Relaxed point defects in GeSAl2 (Pna21)

Each is one defect in a periodic cell, named by the atoms that it adds and removes. Nearby atoms may have rearranged, and its site needn't be the most stable one. Unless it was free, the lattice is the bulk crystal's, which may come from another functional.

One interstitial Ge atom (Al24Ge13S12, charge +4), loosely relaxed in r2SCAN:
49
Lattice="-6.8782 0 6.4907 0 -7.8427 6.4907 6.8782 7.8427 6.4907" pbc="T T T"
Ge -0.527 -1.008 3.124
Al 0.735 1.105 3.725
Al -0.563 -4.908 5.451
Al -3.918 0.871 5.592
Al 2.679 4.789 5.593
Al -0.643 -1.07 5.663
Al 3.051 0.952 5.693
Al -0.669 2.955 5.758
Ge 0.65 0.898 6.32
S 0.517 -3.016 6.421
Ge 4.103 2.995 6.382
S -2.893 -1.062 6.463
Ge -0.796 -6.978 7.78
Al -6.197 -2.965 8.794
Al 0.678 1.033 8.844
Al 4.117 3.031 8.786
Al 3.965 7.01 8.755
Al -2.768 -4.758 8.927
Al 0.615 -2.833 8.854
Al -2.837 -0.971 8.907
Al 0.69 5.036 8.94
Al 4.029 -0.887 8.956
Al -2.747 3.019 8.959
S 2.95 1.107 9.648
S 6.385 3.022 9.584
S -3.868 -6.759 9.692
Ge 2.878 -2.88 9.672
Ge -0.561 -0.873 9.665
S -0.388 3.013 9.664
Ge 3 4.973 9.7
Ge -4.021 -2.876 9.774
S -3.836 1.03 9.767
S -0.49 -4.734 9.86
Ge -6.368 -7.18 12.077
Al -0.602 -0.992 12.113
Al 2.858 1.01 12.06
Al -0.515 2.815 12.077
Al 2.902 4.839 12.117
Al -4.043 -2.989 12.196
Al -0.871 6.449 12.246
S 3.784 -1.086 12.875
S 0.598 4.78 12.93
Ge -2.943 -4.987 13.037
S 0.46 -2.96 13.015
S -2.855 -1.032 13.015
Ge 0.641 0.886 12.967
Ge 4.137 2.875 12.979
Al 0.7 1.071 15.384
Ge -0.54 -0.841 16.359

One interstitial Ge atom (Al24Ge13S12, charge -2), relaxed in r2SCAN:
49
Lattice="-6.8782 0 6.4907 0 -7.8427 6.4907 6.8782 7.8427 6.4907" pbc="T T T"
Al 0.711 0.85 2.436
Ge -0.517 -1.071 3.232
Al -0.706 -4.694 5.545
Al -0.268 -1.047 5.628
Al -3.52 0.904 5.578
Al 2.941 1.026 5.737
Al -0.478 2.894 5.684
Al 2.779 4.879 5.713
S -2.386 -1.056 6.342
S 0.705 -3.011 6.504
Ge 0.706 0.955 6.536
Ge 4.021 2.974 6.576
Ge -5.177 -0.262 6.788
Ge -0.497 -6.677 6.854
Al -3.124 -0.952 8.631
Al -2.627 -4.955 8.754
Al -6.235 -2.992 8.834
Al 4.062 6.772 8.913
Al 0.547 -2.889 8.974
Al 4.026 -1.004 8.95
Al 0.599 0.873 8.965
Al -2.809 2.949 8.959
Al 4.037 2.966 9.009
Al 0.579 4.924 8.953
Ge -3.937 -3.063 9.624
S -3.805 -6.871 9.67
Ge -0.815 -0.98 9.677
S 6.4 2.904 9.699
S -0.411 -4.928 9.797
Ge 2.831 -2.95 9.758
S -3.914 1.049 9.849
S 2.932 0.966 9.774
S -0.507 2.905 9.756
Ge 2.817 4.9 9.836
Al -3.949 -3.01 12.065
Al -0.622 -0.995 12.119
Al 2.929 1.097 12.211
Al -0.649 2.768 12.182
Al -0.656 6.839 12.249
Al 2.529 5.334 12.274
Ge 3.868 3.283 12.835
Ge -2.722 -4.868 13.007
S 0.513 -2.951 13.004
S -2.886 -1.01 12.993
S 3.843 -1.035 12.99
Ge 0.65 0.882 12.987
S 0.262 4.701 12.969
Al 0.686 0.913 15.434
Ge -0.587 -0.957 16.299

One interstitial Ge atom (Al24Ge13S12, charge -4), loosely relaxed in r2SCAN:
49
Lattice="-6.8782 0 6.4907 0 -7.8427 6.4907 6.8782 7.8427 6.4907" pbc="T T T"
Al 1.095 0.397 1.911
Ge -0.578 -0.775 3.211
Al -0.529 2.962 5.533
Al -0.22 -1.052 5.613
Al -1.124 -4.532 5.693
Al 2.812 1.013 5.688
Al 2.82 4.898 5.787
S -1.823 -2.461 6.268
Ge 0.362 -6.27 6.415
Ge 0.564 1.03 6.506
Ge 3.932 2.917 6.575
S 1.072 -2.722 6.673
Ge -4.2 -0.706 6.836
Al -2.848 -1.102 8.795
Al -2.878 -4.795 8.88
Al -6.387 -2.792 8.9
Al 0.588 0.997 8.939
Al 0.621 -2.871 8.956
Al 3.996 -1.019 8.976
Al -2.82 2.919 9.001
Al 4.004 2.995 8.99
Al 0.527 5.01 8.959
Al 3.976 6.885 9.044
S -4.013 -6.763 9.696
S -0.629 -4.742 9.699
S 6.242 3.034 9.733
Ge -4.119 -2.951 9.814
Ge -0.603 -0.934 9.751
S 2.877 0.967 9.771
S -0.506 3 9.79
Ge 2.773 4.914 9.806
Ge 2.866 -2.982 9.854
S -3.861 0.997 9.866
Al -4.223 -6.5 12.083
Al -3.808 -2.984 12.222
Al -0.698 -0.937 12.181
Al 2.647 0.791 12.18
Al -0.711 2.959 12.207
Al 2.753 4.974 12.269
Al -0.54 7.096 12.319
S 0.492 -2.881 13.012
S -2.894 -0.934 13.04
Ge 0.422 0.975 13.042
Ge 3.55 2.772 12.995
S 0.149 4.916 13.033
Ge -2.663 -4.899 13.064
S 3.926 -0.987 13.057
Al 0.563 1.059 15.485
Ge -0.628 -0.878 16.341

One interstitial Ge atom (Al24Ge13S12, charge +1, atomic moments summing to 0.5 μB), relaxed in r2SCAN:
49
Lattice="-6.8782 0 6.4907 0 -7.8427 6.4907 6.8782 7.8427 6.4907" pbc="T T T"
Al 0.626 0.986 2.475
Ge -0.626 -0.898 3.323
Al 3.012 0.962 5.649
Al -0.543 3.03 5.625
Al -0.569 -4.923 5.686
Al -4.03 0.956 5.693
Al 2.808 4.871 5.707
Al -0.735 -0.953 5.753
S -3.121 -1.165 6.427
S 0.492 -2.897 6.508
Ge 0.719 1.081 6.511
Ge 4.044 2.943 6.523
Ge -1.504 0.906 7.678
Al -2.843 -4.911 8.941
Al 0.575 -2.921 8.905
Al -2.91 -1.074 8.874
Al 0.568 4.983 8.939
Al -6.354 -2.877 8.972
Al 4.016 -1.042 8.968
Al 4.082 2.928 8.954
Al -2.733 2.973 8.977
Al 3.989 6.818 8.977
Al 0.746 1.075 9.066
S -0.53 -4.873 9.736
Ge -4.083 -2.99 9.748
Ge -0.574 -0.94 9.723
Ge 2.819 4.837 9.72
S -3.958 -6.868 9.767
Ge 2.815 -2.989 9.76
S -3.936 0.963 9.776
S 3.004 0.967 9.801
S -0.441 3.038 9.849
S 6.367 2.955 9.766
Al 2.681 4.738 12.14
Al -4.127 -2.914 12.162
Al -0.633 -0.921 12.189
Al 2.914 0.974 12.233
Al -0.556 2.935 12.235
Al -0.646 6.891 12.22
Ge -6.278 -6.869 13.028
Ge -2.838 -4.842 12.963
S 0.504 -2.884 12.994
S -2.919 -1.012 13.006
S 3.952 -1.026 13.034
Ge 0.634 0.969 13.006
Ge 4.061 2.939 13.007
S 0.456 4.911 13.046
Al 0.622 0.98 15.447
Ge -0.609 -0.924 16.277

One interstitial Ge atom (Al24Ge13S12, charge +3, atomic moments summing to 0.5 μB), loosely relaxed in r2SCAN:
49
Lattice="-6.8782 0 6.4907 0 -7.8427 6.4907 6.8782 7.8427 6.4907" pbc="T T T"
Ge -0.543 -1.04 3.189
Al 0.752 1.044 3.732
Al -0.557 -4.863 5.472
Al -3.87 0.931 5.634
Al 2.742 4.832 5.606
Al -0.651 -1.044 5.686
Al 3.045 0.969 5.689
Al -0.629 2.988 5.734
Ge 0.646 0.927 6.332
S 0.537 -2.97 6.424
Ge 4.101 2.994 6.404
S -2.907 -1.044 6.456
Ge -0.904 -6.955 7.904
Al -6.203 -2.957 8.783
Al 4.108 2.984 8.816
Al 3.976 6.917 8.818
Al -2.763 -4.873 8.878
Al 0.617 -2.862 8.852
Al -2.841 -1.026 8.898
Al 4.029 -0.969 8.888
Al 0.679 1.009 8.853
Al 0.615 4.988 8.891
Al -2.761 2.99 8.961
S 2.954 1.038 9.63
S 6.396 2.998 9.596
S -3.894 -6.827 9.732
Ge -4.003 -2.969 9.718
Ge 2.863 -2.921 9.681
Ge -0.565 -0.903 9.654
S -0.429 2.973 9.662
Ge 2.906 4.904 9.667
S -0.488 -4.779 9.833
S -3.83 0.984 9.757
Al -4.04 -2.988 12.142
Al -0.591 -0.954 12.104
Al 2.876 1.006 12.053
Al -0.517 2.87 12.085
Al 2.837 4.875 12.091
Al -0.781 6.67 12.122
Ge -6.272 -6.965 12.533
S 3.86 -1.052 12.895
Ge 0.653 0.937 12.943
Ge 4.105 2.934 12.908
S 0.555 4.874 12.912
Ge -2.886 -4.926 13.034
S 0.496 -2.93 12.97
S -2.871 -1.031 12.952
Al 0.677 1.018 15.37
Ge -0.57 -0.885 16.211

One interstitial Ge atom (Al24Ge13S12, charge -1, atomic moments summing to 0.4 μB), loosely relaxed in r2SCAN:
49
Lattice="-6.8782 0 6.4907 0 -7.8427 6.4907 6.8782 7.8427 6.4907" pbc="T T T"
Al 0.681 0.807 2.453
Ge -0.571 -1.08 3.295
Al -0.756 -4.603 5.517
Al -3.648 1.001 5.543
Al -0.416 -1.046 5.703
Al 2.942 0.977 5.704
Al -0.459 2.863 5.681
Al 2.797 4.825 5.705
S 0.694 -2.989 6.491
S -2.573 -0.948 6.507
Ge 0.705 0.906 6.52
Ge -5.438 -0.125 6.644
Ge 4.025 2.927 6.581
Ge -0.738 -6.565 6.904
Al -2.54 -5.029 8.645
Al -6.219 -2.928 8.815
Al 0.65 -2.949 8.947
Al -2.814 -1.047 8.87
Al 4.048 -1.029 8.916
Al -2.775 2.906 8.921
Al 4.032 6.759 8.925
Al 0.686 0.906 8.956
Al 4.066 2.966 9.023
Al 0.566 4.909 8.982
S -3.8 -6.863 9.639
Ge -3.906 -3.115 9.57
S -0.344 -4.947 9.784
Ge 2.909 -2.996 9.76
Ge -0.558 -1.007 9.769
S -3.875 0.944 9.765
S 2.982 0.95 9.767
S -0.499 2.873 9.755
Ge 2.802 4.886 9.869
Al -3.941 -2.998 12.029
Al -0.543 -1.023 12.201
Al 2.951 1.118 12.196
Al -0.64 2.753 12.181
Al -0.793 6.813 12.212
Al 2.418 5.44 12.303
Ge 3.811 3.383 12.729
Ge -2.714 -4.85 12.976
S 0.549 -2.996 13.028
S -2.854 -1.023 12.964
S 3.812 -1.041 13.004
Ge 0.683 0.904 13.01
S 0.213 4.738 12.971
Al 0.71 0.938 15.444
S -0.444 2.925 16.197
Ge -0.58 -0.936 16.277

One interstitial Ge atom (Al24Ge13S12, charge -3, atomic moments summing to 0.4 μB), loosely relaxed in r2SCAN:
49
Lattice="-6.8782 0 6.4907 0 -7.8427 6.4907 6.8782 7.8427 6.4907" pbc="T T T"
Al 1.006 0.59 2.102
Ge -0.577 -0.858 3.222
Al -0.338 -1.006 5.643
Al -0.514 2.942 5.556
Al 2.844 1.009 5.733
Al -0.912 -4.361 5.802
Al 2.818 4.857 5.751
Ge 0.339 -6.44 6.407
S 0.932 -2.851 6.549
S -1.968 -2.272 6.506
Ge 0.596 1.014 6.52
Ge 3.959 2.921 6.61
Ge -4.367 -0.621 6.803
Al -2.814 -4.808 8.843
Al -2.899 -1.034 8.757
Al -6.354 -2.86 8.896
Al 0.587 -2.862 8.938
Al 4.006 -1.009 8.963
Al 0.599 0.985 8.951
Al -2.826 2.948 8.972
Al 4.034 3.01 9.034
Al 0.537 4.994 8.956
Al 3.971 6.872 9.034
S -4.011 -6.765 9.667
S -0.541 -4.81 9.692
Ge -0.648 -0.923 9.743
Ge -4.064 -2.953 9.754
Ge 2.843 -2.958 9.81
S 2.895 0.967 9.776
S -0.53 2.98 9.78
S 6.291 3.048 9.796
Ge 2.774 4.917 9.835
S -3.863 1.025 9.884
Al -4.206 -6.468 12.005
Al -3.844 -2.998 12.163
Al -0.681 -0.951 12.183
Al 2.729 0.82 12.182
Al -0.709 2.904 12.189
Al 2.653 4.983 12.303
Al -0.595 6.998 12.281
Ge 3.719 2.804 12.936
Ge -2.681 -4.886 13.034
S 0.499 -2.902 13.004
S -2.913 -0.961 13.029
S 3.919 -1.028 13.046
Ge 0.484 0.962 13.024
S 0.194 4.853 13.013
Al 0.566 1.071 15.473
Ge -0.617 -0.879 16.309

One interstitial Al atom (Al25Ge12S12, charge +3), loosely relaxed in r2SCAN:
49
Lattice="-6.8782 0 6.4907 0 -7.8427 6.4907 6.8782 7.8427 6.4907" pbc="T T T"
Al 0.6 0.909 2.378
Ge -0.635 -0.985 3.225
Al 2.921 1.072 5.549
Al -0.553 -4.921 5.647
Al -0.566 2.876 5.614
Al -0.579 -0.955 5.656
Al -3.964 1.002 5.665
Ge 0.69 0.988 6.434
Ge 4.076 3.112 6.361
S 0.536 -2.941 6.476
S -2.869 -0.963 6.453
Al 3.915 -0.944 8.816
Al 0.726 0.898 8.849
Al -2.87 2.842 8.823
Al 0.582 4.836 8.839
Al -2.825 -4.893 8.912
Al 0.442 -2.96 8.854
Al -6.289 -2.921 8.934
Al -2.847 -1.043 8.853
Al 4.121 3.035 8.883
Al 3.971 6.834 8.926
S -3.947 -6.867 9.747
S -0.506 -4.943 9.698
Ge -4.025 -2.961 9.72
Ge 2.768 -2.932 9.707
Ge -0.58 -0.938 9.713
S -3.957 0.942 9.666
S 2.971 1.031 9.697
S -0.511 2.89 9.747
S 6.385 2.903 9.718
Ge 2.8 4.882 9.721
Al -1.884 4.757 10.752
Al -4.063 -2.921 12.134
Al -0.677 -0.965 12.135
Al 2.642 -2.84 12.229
Al 2.881 1.076 12.164
Al 2.866 4.907 12.159
Al -0.412 2.856 12.279
Al -0.652 6.863 12.304
Ge -6.237 -6.88 12.92
Ge -2.819 -4.845 12.922
S 0.424 -2.944 12.949
S -2.936 -0.923 12.928
S 3.892 -0.947 12.993
Ge 4.082 2.991 12.977
S 0.58 4.899 13.001
Ge 0.635 0.834 13.066
Al 0.671 0.946 15.512
Ge -0.685 -1.061 16.199

One interstitial Al atom (Al25Ge12S12, charge +2, atomic moments summing to 0.4 μB), loosely relaxed in r2SCAN:
49
Lattice="-6.8782 0 6.4907 0 -7.8427 6.4907 6.8782 7.8427 6.4907" pbc="T T T"
Al 0.612 0.928 2.398
Ge -0.635 -0.973 3.218
Al -0.537 -4.939 5.643
Al 2.898 1.04 5.607
Al -0.56 2.882 5.639
Al -0.614 -0.97 5.651
Al -3.987 1.005 5.666
Al 2.699 4.947 5.749
Ge 0.652 0.953 6.444
Ge 4.082 3.023 6.406
S 0.529 -2.944 6.467
S -2.895 -0.972 6.457
Al 3.951 -0.943 8.831
Al -2.874 2.859 8.842
Al -2.818 -4.888 8.911
Al -6.305 -2.915 8.915
Al 0.446 -2.948 8.851
Al -2.87 -1.035 8.865
Al 0.697 0.903 8.865
Al 4.1 2.991 8.883
Al 0.585 4.883 8.859
Al 3.973 6.837 8.912
S -3.948 -6.855 9.738
S -0.507 -4.925 9.713
Ge -4.042 -2.962 9.719
Ge 2.76 -2.931 9.706
Ge -0.606 -0.947 9.717
S -3.961 0.952 9.7
S 2.953 1.016 9.712
S -0.504 2.905 9.725
S 6.38 2.918 9.714
Ge 2.819 4.873 9.718
Al -1.873 4.816 10.757
Al -4.062 -2.939 12.137
Al -0.657 -0.967 12.142
Al 2.901 1.063 12.158
Al -0.447 2.872 12.241
Al 2.861 4.895 12.154
Al -0.647 6.857 12.236
Ge -6.249 -6.901 12.946
Ge -2.821 -4.86 12.933
S -2.923 -0.955 12.938
S 0.451 -2.945 12.958
S 3.904 -0.953 12.985
Ge 0.656 0.873 13
Ge 4.097 2.987 12.972
S 0.583 4.899 12.986
Al 0.68 0.989 15.429
Ge -0.638 -0.968 16.197

S in place of one Ge atom (Al24Ge11S13, charge +2), relaxed in r2SCAN:
48
Lattice="-6.8782 0 6.4907 0 -7.8427 6.4907 6.8782 7.8427 6.4907" pbc="T T T"
Al 0.621 0.946 2.524
Ge -0.653 -0.985 3.187
Al -0.633 -0.945 5.641
Al -0.567 -4.886 5.672
Al -3.962 1.036 5.684
Al 2.894 1.028 5.672
Al -0.557 2.896 5.674
Al 2.812 4.872 5.685
S 0.526 -2.965 6.474
S -2.993 -0.966 6.466
Ge 0.629 0.939 6.48
Ge 4.098 2.975 6.482
Al -6.31 -2.941 8.934
Al 0.545 -2.88 8.917
Al -2.894 -1.017 8.9
Al 3.993 -1.006 8.936
Al 0.627 0.967 8.921
Al 4.065 2.93 8.917
Al -2.82 2.987 8.943
Al 0.542 4.916 8.92
Al 3.945 6.809 8.923
Al -2.822 -4.893 8.97
S -0.498 -4.918 9.692
Ge -4.052 -2.958 9.738
Ge 2.804 -2.948 9.746
Ge -0.641 -0.93 9.727
S -3.983 0.989 9.674
S 2.929 0.984 9.729
S -0.521 2.938 9.723
Ge 2.809 4.839 9.728
S -3.983 -6.869 9.795
S 6.401 2.901 9.792
Al 2.892 1.002 12.131
Al -0.53 2.928 12.134
Al -4.045 -2.914 12.162
Al -0.635 -0.956 12.164
Al 2.86 4.845 12.15
Al -0.638 6.816 12.156
S -6.248 -6.887 12.995
Ge -2.846 -4.85 12.994
S 0.492 -2.937 12.986
S -2.912 -0.971 12.99
S 4.001 -0.954 12.99
Ge 0.641 0.96 12.963
Ge 4.088 2.903 13.027
S 0.559 4.945 12.993
Al 0.639 0.967 15.389
Ge -0.596 -0.923 16.237

S in place of one Ge atom (Al24Ge11S13, charge +1, atomic moments summing to 0.2 μB), relaxed in r2SCAN:
48
Lattice="-6.8782 0 6.4907 0 -7.8427 6.4907 6.8782 7.8427 6.4907" pbc="T T T"
Al 0.61 0.95 2.498
Ge -0.658 -0.974 3.19
Al -0.638 -0.955 5.64
Al -0.569 -4.92 5.674
Al 2.907 1.018 5.674
Al -3.909 1.052 5.688
Al -0.554 2.879 5.667
Al 2.79 4.885 5.712
S 0.531 -2.99 6.478
S -2.971 -0.964 6.466
Ge 0.642 0.922 6.477
Ge 4.092 2.971 6.479
Al -6.323 -2.934 8.923
Al 0.547 -2.888 8.914
Al -2.897 -1.013 8.898
Al 3.999 -1.017 8.939
Al 0.63 0.965 8.918
Al 4.061 2.929 8.915
Al -2.823 2.984 8.935
Al 0.542 4.924 8.911
Al 3.944 6.81 8.909
Al -2.826 -4.9 8.962
S -0.503 -4.921 9.694
Ge -4.059 -2.959 9.734
Ge -0.641 -0.932 9.729
S -3.997 0.99 9.671
S 2.929 0.979 9.735
S -0.521 2.94 9.722
Ge 2.809 4.843 9.728
S -3.982 -6.87 9.793
Ge 2.804 -2.955 9.758
S 6.397 2.901 9.795
Al 2.904 0.994 12.144
Al -0.536 2.941 12.135
Al -4.04 -2.921 12.167
Al -0.628 -0.954 12.17
Al 2.851 4.859 12.157
Al -0.677 6.889 12.178
S -6.206 -6.884 12.989
Ge -2.814 -4.843 12.99
S 0.484 -2.948 12.985
S -2.9 -0.977 12.994
S 3.976 -0.975 12.989
Ge 0.645 0.973 12.96
Ge 4.085 2.912 13.021
S 0.531 4.972 12.986
Al 0.637 0.959 15.387
Ge -0.597 -0.928 16.252

S in place of one Al atom (Al23Ge12S13, charge +3), loosely relaxed in r2SCAN:
48
Lattice="-6.8782 0 6.4907 0 -7.8427 6.4907 6.8782 7.8427 6.4907" pbc="T T T"
S 0.695 0.72 2.236
Ge -0.629 -0.928 3.066
Al -0.606 -4.887 5.626
Al -0.567 -0.871 5.574
Al 3.033 1.012 5.614
Al -0.638 2.937 5.696
Al 2.661 4.9 5.688
Al -4.03 1.025 5.802
S 0.448 -2.924 6.408
Ge 0.716 1.022 6.365
Ge 4.073 3.067 6.401
S -2.828 -0.966 6.481
Al 0.205 -3.113 8.766
Al -6.264 -2.949 8.803
Al -2.629 -1.211 8.845
Al 0.751 1.084 8.815
Al 3.905 6.909 8.812
Al 3.909 -0.978 8.914
Al 4.122 3.033 8.853
Al -2.975 -4.931 9.002
Al 0.594 4.959 8.974
Al -2.846 2.924 9.057
Ge 2.47 -2.769 9.748
S 2.995 1.087 9.689
S -0.416 2.988 9.726
S 6.407 2.963 9.737
Ge 2.897 4.93 9.741
S -4.034 -6.897 9.84
S -0.831 -4.825 9.835
Ge -4.057 -2.927 9.786
Ge -0.203 -0.943 9.879
S -3.06 0.773 9.928
Al 2.844 1.035 12.094
Al -0.531 2.933 12.118
Al -4.071 -2.916 12.219
Al 2.9 4.908 12.167
Al -0.803 6.716 12.159
Al -0.616 -0.978 12.329
S 3.819 -0.979 12.931
S 0.567 4.906 12.934
Ge -6.452 -7.056 12.996
S -2.897 -0.989 13.017
Ge 0.62 0.998 13.011
Ge 4.034 2.914 13.043
Ge -2.898 -4.832 13.108
S 0.449 -2.951 13.064
Al 0.571 0.918 15.444
Ge -0.708 -0.996 16.24

S in place of one Al atom (Al23Ge12S13, charge +1), relaxed in r2SCAN:
48
Lattice="-6.8782 0 6.4907 0 -7.8427 6.4907 6.8782 7.8427 6.4907" pbc="T T T"
S 1.02 0.438 2.218
Ge -0.678 -1.03 3.109
Al -0.588 -0.889 5.628
Al -3.995 1.017 5.642
Al -0.616 2.921 5.571
Al 3.093 0.998 5.662
Al 2.754 4.865 5.669
Al -0.611 -4.934 5.8
Ge 0.735 1.018 6.339
S 0.449 -2.913 6.486
S -2.954 -0.94 6.488
Ge 4.124 3.038 6.495
Al -3.909 -0.788 8.711
Al 0.706 1.086 8.818
Al 3.932 6.983 8.783
Al -2.895 -4.784 8.922
Al -6.352 -3.046 8.944
Al 0.309 -2.971 8.895
Al 4.105 2.995 8.93
Al 0.628 4.991 8.901
Al 3.946 -1.074 8.979
Al -2.731 2.929 9.002
S -4.001 -6.792 9.724
S -0.738 -4.846 9.716
Ge 2.655 -3.005 9.729
S 2.956 1.012 9.721
S -0.381 3.038 9.729
Ge 2.916 4.983 9.697
Ge -4.093 -2.906 9.815
S 6.351 2.875 9.843
Ge -0.499 -0.812 9.881
S -2.718 0.694 9.97
Al 2.846 1.056 12.13
Al 2.839 4.933 12.117
Al -4.092 -2.963 12.249
Al -0.502 2.936 12.151
Al -0.706 6.731 12.166
Al -0.633 -0.959 12.34
Ge -6.311 -7.039 12.905
S 3.882 -0.966 12.904
Ge -2.842 -4.899 13.046
S 0.487 -2.951 12.986
Ge 0.617 0.975 13.026
Ge 3.985 3 12.988
S 0.57 4.89 12.993
S -2.905 -1.023 13.068
Al 0.585 0.955 15.455
Ge -0.648 -0.979 16.239

Ge in place of one S atom (Al24Ge13S11, charge -2), relaxed in r2SCAN:
48
Lattice="-6.8782 0 6.4907 0 -7.8427 6.4907 6.8782 7.8427 6.4907" pbc="T T T"
Al 0.611 0.994 2.383
Ge -0.625 -0.898 3.219
Al -0.522 -4.886 5.64
Al -0.633 -0.958 5.676
Al 2.885 1.013 5.673
Al -4.008 1.064 5.695
Al -0.522 2.928 5.676
Al 2.832 4.877 5.706
Ge 0.499 -2.906 6.468
S -2.966 -0.943 6.464
Ge 0.627 0.991 6.477
Ge 4.081 2.954 6.495
Al -2.794 -4.89 8.879
Al 0.52 -2.932 8.868
Al 3.971 -1.051 8.916
Al -2.865 -1.02 8.883
Al 0.614 0.934 8.909
Al 4.067 2.937 8.926
Al -2.844 2.979 8.914
Al 0.547 4.923 8.927
Al 3.995 6.837 8.919
Al -6.32 -2.899 8.971
S -3.958 -6.854 9.735
Ge -4.016 -2.975 9.712
S -3.954 0.98 9.725
S 2.929 0.967 9.736
S 6.357 2.915 9.687
Ge 2.822 4.869 9.741
S -0.526 -4.926 9.77
Ge 2.781 -2.971 9.789
Ge -0.62 -0.958 9.78
S -0.504 2.93 9.753
Al -4.111 -2.938 12.174
Al -0.659 -0.939 12.194
Al 2.859 0.994 12.159
Al -0.528 2.904 12.176
Al 2.85 4.873 12.191
Al -0.614 6.84 12.192
Ge -6.283 -6.903 12.934
Ge 4.072 2.904 12.937
Ge -2.776 -4.836 12.968
S 0.526 -2.903 12.999
S -2.898 -0.962 12.99
S 3.947 -0.996 12.982
Ge 0.619 0.931 13
S 0.53 4.881 12.986
Al 0.625 0.956 15.43
Ge -0.636 -0.963 16.239

Ge in place of one S atom (Al24Ge13S11, charge -1, atomic moments summing to 0.5 μB), relaxed in r2SCAN:
48
Lattice="-6.8782 0 6.4907 0 -7.8427 6.4907 6.8782 7.8427 6.4907" pbc="T T T"
Al 0.611 0.989 2.405
Ge -0.634 -0.905 3.217
Al -0.477 -4.995 5.58
Al -0.655 -0.941 5.669
Al -3.994 1.047 5.686
Al 2.891 1.013 5.679
Al -0.525 2.926 5.699
Al 2.829 4.886 5.691
Ge 0.379 -2.941 6.519
S -2.962 -0.936 6.483
Ge 0.634 0.978 6.491
Ge 4.094 2.962 6.473
Al -2.794 -4.889 8.937
Al -6.34 -2.896 8.944
Al 0.478 -2.938 8.932
Al -2.88 -1.006 8.906
Al 3.971 -1.045 8.903
Al 0.608 0.934 8.92
Al 4.061 2.947 8.902
Al -2.858 2.976 8.931
Al 0.547 4.921 8.921
Al 3.993 6.835 8.91
S -3.954 -6.858 9.734
Ge -4.051 -2.966 9.708
S -3.97 0.985 9.737
S 2.939 0.979 9.725
S -0.515 2.937 9.74
S 6.357 2.908 9.673
Ge 2.821 4.87 9.733
S -0.535 -4.935 9.801
Ge 2.767 -2.957 9.772
Ge -0.639 -0.942 9.802
Al 2.936 1.007 12.123
Al -4.125 -2.992 12.158
Al -0.634 -0.925 12.21
Al -0.516 2.921 12.152
Al 2.852 4.911 12.175
Al -0.605 6.831 12.161
Ge -6.254 -6.946 12.955
Ge -2.787 -4.858 12.989
S 0.53 -2.903 12.999
S -2.908 -0.976 12.985
S 3.967 -0.983 12.969
Ge 0.68 0.981 12.983
Ge 4.109 2.974 12.982
S 0.542 4.886 12.969
Al 0.635 0.956 15.411
Ge -0.635 -0.959 16.213

Al in place of one S atom (Al25Ge12S11, charge +1), loosely relaxed in r2SCAN:
48
Lattice="-6.8782 0 6.4907 0 -7.8427 6.4907 6.8782 7.8427 6.4907" pbc="T T T"
Al 0.574 0.889 2.618
Ge -0.579 -1.085 3.648
Al -0.513 -5.146 5.5
Al 0.266 -2.745 5.573
Al -0.508 2.981 5.611
Al 2.798 4.925 5.588
Al -4.089 1.033 5.711
Al 2.948 0.993 5.683
Ge 4.066 3.006 6.411
Ge -2.715 -4.772 6.548
Ge 0.705 1.103 6.522
S -3.141 -0.951 6.596
Al -0.79 -0.792 6.828
Al 0.465 -2.762 8.533
Al 4.045 2.91 8.847
Al -6.407 -2.992 8.943
Al 4.039 -1.029 8.867
Al 0.676 1.103 8.948
Al -2.849 2.991 8.927
Al 0.542 4.926 8.875
Al -2.775 -4.94 8.996
Al -3.028 -0.983 8.985
Al 4.052 6.72 9.096
Ge 2.699 -2.907 9.596
Ge -0.662 -0.847 9.631
S -0.497 -4.863 9.716
Ge -4.109 -3.02 9.718
S 2.994 0.957 9.719
S -0.559 2.996 9.744
Ge 2.784 4.781 9.737
S -3.938 -6.911 9.764
S -3.991 1.015 9.781
Al -0.546 -0.91 12.089
Al 3.056 1.026 12.142
Al -0.531 2.93 12.149
Al -3.869 -3.018 12.155
Al 2.783 4.87 12.175
Al -0.613 6.824 12.177
S 0.519 -2.878 12.924
S -2.801 -0.977 12.921
Ge 0.749 1.002 12.886
Ge -2.745 -4.961 12.993
S 4.009 -1.01 13.03
S 0.515 4.879 13.005
Ge -6.316 -6.986 13.134
Al 0.666 0.865 15.311
S -0.553 2.759 16.073
Ge -0.6 -0.976 16.232

Al in place of one S atom (Al25Ge12S11, charge +3), loosely relaxed in r2SCAN:
48
Lattice="-6.8782 0 6.4907 0 -7.8427 6.4907 6.8782 7.8427 6.4907" pbc="T T T"
Al 0.647 1.014 2.426
Ge -0.645 -0.883 3.34
Al 0.606 -2.01 5.347
Al -1.433 0.064 5.552
Al 3.019 0.855 5.61
Al 2.888 4.816 5.583
Al -0.552 -4.553 5.667
Al -0.226 2.754 5.695
Ge 4.061 2.871 6.444
Ge 0.431 -6.636 6.515
S -3.271 -0.986 6.541
Ge 0.776 0.554 6.524
Al -6.522 -2.994 8.881
Al 4.07 -1.053 8.889
Al -2.97 -1.049 8.912
Al -2.718 2.812 8.896
Al 4.016 2.886 8.886
Al 0.589 4.91 8.897
Al 3.924 6.745 8.918
Al -2.875 -4.923 9.02
Al 0.685 0.863 8.988
Al 0.568 -2.95 9.136
Ge 2.911 -3.056 9.576
S -4.002 -6.903 9.73
Ge -4.24 -2.951 9.746
Ge -0.693 -0.992 9.694
S -3.955 0.939 9.724
S 2.959 0.904 9.735
S -0.45 2.876 9.677
S 6.269 2.903 9.716
S -0.508 -4.939 9.826
Ge 2.818 4.785 9.769
Al -4.237 -6.846 12.136
Al -3.628 -3.144 12.108
Al -0.484 -1.01 12.133
Al -0.548 2.884 12.113
Al 2.992 1.019 12.17
Al 2.686 4.824 12.195
Al -0.634 6.98 12.151
Ge -2.543 -5.222 12.936
S 0.628 -3.012 12.948
S -2.72 -1.112 12.942
Ge 0.707 0.977 12.929
S 3.978 -1.028 12.971
S 0.41 4.947 12.998
Ge 4.06 3.04 13.074
Al 0.589 0.955 15.355
Ge -0.57 -0.973 16.221
